Relaxed structures from a DFT study of trifluoroacetylacetone (enol) adsorbed on bare Ge(100), with buckled dimers (p(2×2))

They can include metastable forms and reference structures, such as a clean host or a free molecule. Learned potentials proposed many of the starting structures, and made any amorphous part.

A slab (C5F3Ge56H21O2), relaxed in r2SCAN+rVV10 with the first 32 atoms held:
87
Lattice="11.3135 0 0 0 11.3135 0 0 0 31" pbc="T T F"
H 3.683 0.842 5.007
H 9.322 0.855 5
H 4.815 1.974 5.007
H 10.459 1.992 5
H 0.855 3.665 5
H 6.498 3.683 5.007
H 1.992 4.802 5
H 7.63 4.815 5.007
H 3.665 6.511 5
H 9.34 6.498 5.007
H 4.802 7.649 5
H 10.472 7.63 5.007
H 0.842 9.34 5.007
H 6.511 9.322 5
H 1.974 10.472 5.007
H 7.649 10.459 5
Ge 2.828 0 5.938
Ge 8.485 0 5.938
Ge 0 2.828 5.938
Ge 5.657 2.828 5.938
Ge 2.828 5.657 5.938
Ge 8.485 5.657 5.938
Ge 0 8.485 5.938
Ge 5.657 8.485 5.938
Ge 1.414 1.414 7.353
Ge 7.071 1.414 7.353
Ge 4.243 4.243 7.353
Ge 9.899 4.243 7.353
Ge 1.414 7.071 7.353
Ge 7.071 7.071 7.353
Ge 4.243 9.899 7.353
Ge 9.899 9.899 7.353
Ge 11.306 0.007 8.756
Ge 8.527 2.784 8.752
Ge 2.785 2.876 8.767
Ge 0.016 5.645 8.764
Ge 5.643 5.665 8.755
Ge 2.864 8.445 8.755
Ge 8.454 8.518 8.763
Ge 5.662 11.312 8.768
Ge 4.218 1.446 10.102
Ge 7.088 4.218 10.066
Ge 9.892 7.085 10.095
Ge 1.428 9.876 10.082
Ge 9.927 1.401 10.247
Ge 4.245 7.043 10.247
Ge 1.398 4.264 10.279
Ge 7.058 9.916 10.251
Ge 8.507 5.607 11.437
Ge 5.671 2.838 11.489
Ge 0.038 8.462 11.477
Ge 2.827 11.302 11.476
Ge 8.478 0.023 11.698
Ge 11.306 2.821 11.726
Ge 2.831 5.67 11.744
Ge 5.633 8.492 11.68
Ge 9.733 4.201 13.043
Ge 7.126 7.007 12.952
Ge 9.956 9.856 13.012
Ge 1.576 1.455 13.067
Ge 7.118 1.568 13.079
Ge 4.21 4.093 13.086
Ge 1.443 7.23 13.087
Ge 4.107 9.869 13.061
Ge 4.978 0.693 13.845
Ge 6.361 4.906 13.901
Ge 0.776 10.623 13.89
Ge 10.787 6.141 14.098
Ge 9.047 7.902 14.156
Ge 3.279 2.378 14.678
Ge 8.092 3.238 14.703
Ge 2.44 8.907 14.695
O 10.883 5.842 15.937
F 6.617 8.767 16.033
C 8.769 7.781 16.178
O 8.105 6.538 16.374
F 8.308 10.083 16.391
H 8.799 5.87 16.475
C 11.043 6.93 16.742
C 7.811 8.855 16.651
H 1.853 6.826 16.873
C 10.092 7.881 16.853
C 0.988 6.905 17.536
H 10.271 8.724 17.508
F 7.575 8.794 17.97
H 0.994 6.019 18.177
H 1.094 7.794 18.156

A slab (C5F3Ge56H21O2), relaxed in r2SCAN+rVV10 with the first 32 atoms held:
87
Lattice="11.3135 0 0 0 11.3135 0 0 0 31" pbc="T T F"
H 3.683 0.842 5.007
H 9.322 0.855 5
H 4.815 1.974 5.007
H 10.459 1.992 5
H 0.855 3.665 5
H 6.498 3.683 5.007
H 1.992 4.802 5
H 7.63 4.815 5.007
H 3.665 6.511 5
H 9.34 6.498 5.007
H 4.802 7.649 5
H 10.472 7.63 5.007
H 0.842 9.34 5.007
H 6.511 9.322 5
H 1.974 10.472 5.007
H 7.649 10.459 5
Ge 2.828 0 5.938
Ge 8.485 0 5.938
Ge 0 2.828 5.938
Ge 5.657 2.828 5.938
Ge 2.828 5.657 5.938
Ge 8.485 5.657 5.938
Ge 0 8.485 5.938
Ge 5.657 8.485 5.938
Ge 1.414 1.414 7.353
Ge 7.071 1.414 7.353
Ge 4.243 4.243 7.353
Ge 9.899 4.243 7.353
Ge 1.414 7.071 7.353
Ge 7.071 7.071 7.353
Ge 4.243 9.899 7.353
Ge 9.899 9.899 7.353
Ge 11.299 0.008 8.755
Ge 8.52 2.789 8.755
Ge 2.797 2.862 8.763
Ge 0.004 5.656 8.768
Ge 5.649 5.665 8.757
Ge 2.869 8.442 8.752
Ge 8.44 8.533 8.767
Ge 5.672 11.302 8.764
Ge 4.234 1.428 10.094
Ge 7.084 4.22 10.082
Ge 9.873 7.102 10.102
Ge 1.429 9.874 10.067
Ge 9.9 1.387 10.247
Ge 4.27 7.059 10.247
Ge 1.401 4.26 10.251
Ge 7.054 9.922 10.28
Ge 2.848 11.264 11.438
Ge 5.695 2.805 11.475
Ge 8.481 5.646 11.476
Ge 0.013 8.493 11.489
Ge 8.486 0.015 11.745
Ge 11.287 2.837 11.678
Ge 2.82 5.682 11.697
Ge 5.647 8.479 11.727
Ge 1.466 1.353 12.95
Ge 4.3 4.201 13.007
Ge 4.074 9.86 13.045
Ge 7.098 1.574 13.088
Ge 9.762 4.215 13.061
Ge 7.232 7.114 13.068
Ge 1.461 7.225 13.081
Ge 9.866 9.75 13.084
Ge 10.634 6.351 13.846
Ge 6.432 4.968 13.89
Ge 0.702 10.565 13.899
Ge 5.127 0.488 14.1
Ge 3.388 2.25 14.149
Ge 8.097 3.252 14.695
Ge 8.936 8.037 14.678
Ge 2.433 8.897 14.705
O 5.215 0.199 15.941
F 0.966 3.164 15.997
C 3.104 2.15 16.169
O 2.429 0.917 16.381
F 2.671 4.46 16.363
H 3.116 0.244 16.493
C 2.156 3.24 16.626
C 5.374 1.29 16.742
C 4.426 2.245 16.847
H 7.496 1.186 16.877
C 6.63 1.266 17.539
H 4.607 3.087 17.503
F 1.907 3.19 17.943
H 6.634 0.381 18.181
H 6.735 2.156 18.157

A slab (C5F3Ge56H21O2), relaxed in r2SCAN+rVV10 with the first 32 atoms held:
87
Lattice="11.3135 0 0 0 11.3135 0 0 0 31" pbc="T T F"
H 3.683 0.842 5.007
H 9.322 0.855 5
H 4.815 1.974 5.007
H 10.459 1.992 5
H 0.855 3.665 5
H 6.498 3.683 5.007
H 1.992 4.802 5
H 7.63 4.815 5.007
H 3.665 6.511 5
H 9.34 6.498 5.007
H 4.802 7.649 5
H 10.472 7.63 5.007
H 0.842 9.34 5.007
H 6.511 9.322 5
H 1.974 10.472 5.007
H 7.649 10.459 5
Ge 2.828 0 5.938
Ge 8.485 0 5.938
Ge 0 2.828 5.938
Ge 5.657 2.828 5.938
Ge 2.828 5.657 5.938
Ge 8.485 5.657 5.938
Ge 0 8.485 5.938
Ge 5.657 8.485 5.938
Ge 1.414 1.414 7.353
Ge 7.071 1.414 7.353
Ge 4.243 4.243 7.353
Ge 9.899 4.243 7.353
Ge 1.414 7.071 7.353
Ge 7.071 7.071 7.353
Ge 4.243 9.899 7.353
Ge 9.899 9.899 7.353
Ge 11.309 0.006 8.768
Ge 8.515 2.8 8.762
Ge 2.789 2.867 8.754
Ge 0.012 5.648 8.754
Ge 5.643 5.673 8.767
Ge 2.874 8.439 8.765
Ge 8.447 8.519 8.756
Ge 5.667 11.3 8.753
Ge 4.228 1.431 10.07
Ge 7.087 4.237 10.1
Ge 9.886 7.085 10.079
Ge 1.446 9.875 10.098
Ge 9.908 1.404 10.249
Ge 1.404 4.271 10.246
Ge 7.041 9.903 10.244
Ge 4.257 7.052 10.282
Ge 5.604 2.86 11.449
Ge 2.837 0.014 11.481
Ge 8.467 5.705 11.473
Ge 11.304 8.489 11.477
Ge 0.021 2.82 11.689
Ge 2.817 5.644 11.738
Ge 5.67 8.484 11.735
Ge 8.491 11.288 11.681
Ge 6.987 1.449 12.968
Ge 9.872 4.309 13.016
Ge 1.556 1.45 13.066
Ge 4.211 4.086 13.062
Ge 7.215 7.088 13.074
Ge 1.442 7.229 13.073
Ge 9.848 9.748 13.067
Ge 4.078 9.842 13.078
Ge 0.675 10.624 13.823
Ge 4.859 0.687 13.878
Ge 10.598 6.459 13.904
Ge 7.854 3.448 14.096
Ge 6.098 5.196 14.16
Ge 3.222 2.431 14.696
Ge 8.847 8.098 14.722
Ge 2.36 8.937 14.682
O 8.096 3.134 15.919
C 6.181 5.236 16.211
H 6.939 0.773 16.314
F 5.308 7.435 16.267
F 3.893 5.787 16.365
C 6.914 2.887 16.571
H 8.058 5.058 16.603
O 7.437 5.8 16.556
C 5.98 3.848 16.712
C 5.128 6.188 16.74
C 6.801 1.508 17.115
H 5.055 3.611 17.222
H 5.839 1.342 17.597
H 7.599 1.326 17.84
F 5.128 6.27 18.079

A slab (C5F3Ge56H21O2), relaxed in r2SCAN+rVV10 with the first 32 atoms held:
87
Lattice="11.3135 0 0 0 11.3135 0 0 0 31" pbc="T T F"
H 3.683 0.842 5.007
H 9.322 0.855 5
H 4.815 1.974 5.007
H 10.459 1.992 5
H 0.855 3.665 5
H 6.498 3.683 5.007
H 1.992 4.802 5
H 7.63 4.815 5.007
H 3.665 6.511 5
H 9.34 6.498 5.007
H 4.802 7.649 5
H 10.472 7.63 5.007
H 0.842 9.34 5.007
H 6.511 9.322 5
H 1.974 10.472 5.007
H 7.649 10.459 5
Ge 2.828 0 5.938
Ge 8.485 0 5.938
Ge 0 2.828 5.938
Ge 5.657 2.828 5.938
Ge 2.828 5.657 5.938
Ge 8.485 5.657 5.938
Ge 0 8.485 5.938
Ge 5.657 8.485 5.938
Ge 1.414 1.414 7.353
Ge 7.071 1.414 7.353
Ge 4.243 4.243 7.353
Ge 9.899 4.243 7.353
Ge 1.414 7.071 7.353
Ge 7.071 7.071 7.353
Ge 4.243 9.899 7.353
Ge 9.899 9.899 7.353
Ge 11.3 0.011 8.767
Ge 8.531 2.784 8.766
Ge 2.79 2.868 8.754
Ge 0.01 5.643 8.753
Ge 5.651 5.661 8.767
Ge 2.859 8.457 8.765
Ge 8.45 8.524 8.753
Ge 5.663 11.308 8.753
Ge 4.221 1.433 10.08
Ge 7.093 4.212 10.098
Ge 9.882 7.082 10.074
Ge 1.425 9.888 10.107
Ge 1.388 4.252 10.246
Ge 7.062 9.929 10.235
Ge 9.92 1.399 10.279
Ge 4.256 7.059 10.25
Ge 2.8 0.052 11.47
Ge 5.65 2.817 11.484
Ge 8.484 5.666 11.474
Ge 11.275 8.492 11.464
Ge 0.013 2.836 11.736
Ge 2.84 5.633 11.689
Ge 5.687 8.481 11.679
Ge 8.467 11.31 11.722
Ge 1.357 7.105 13.011
Ge 9.85 9.742 13.032
Ge 4.217 9.975 12.973
Ge 1.571 1.46 13.086
Ge 7.108 1.569 13.087
Ge 4.205 4.09 13.063
Ge 9.737 4.206 13.066
Ge 7.217 7.107 13.065
Ge 6.343 4.965 13.841
Ge 4.955 0.773 13.915
Ge 10.534 6.351 13.891
Ge 2.26 9.093 14.107
Ge 0.482 10.804 14.058
Ge 3.234 2.446 14.721
Ge 8.04 3.282 14.678
Ge 8.884 8.091 14.682
C 2.115 9.666 16.085
C 0.729 10.316 16.08
H 11.244 9.581 16.212
O 3.152 10.575 16.297
H 9.714 0.242 16.432
H 2.742 0.031 16.778
F 1.274 7.576 16.808
C 0.509 0.201 16.912
F 3.413 7.907 16.993
C 2.22 8.513 17.064
C 10.397 0.563 17.22
O 1.437 0.901 17.318
H 10.309 1.634 17.391
H 10.108 0.043 18.138
F 2.044 8.91 18.339
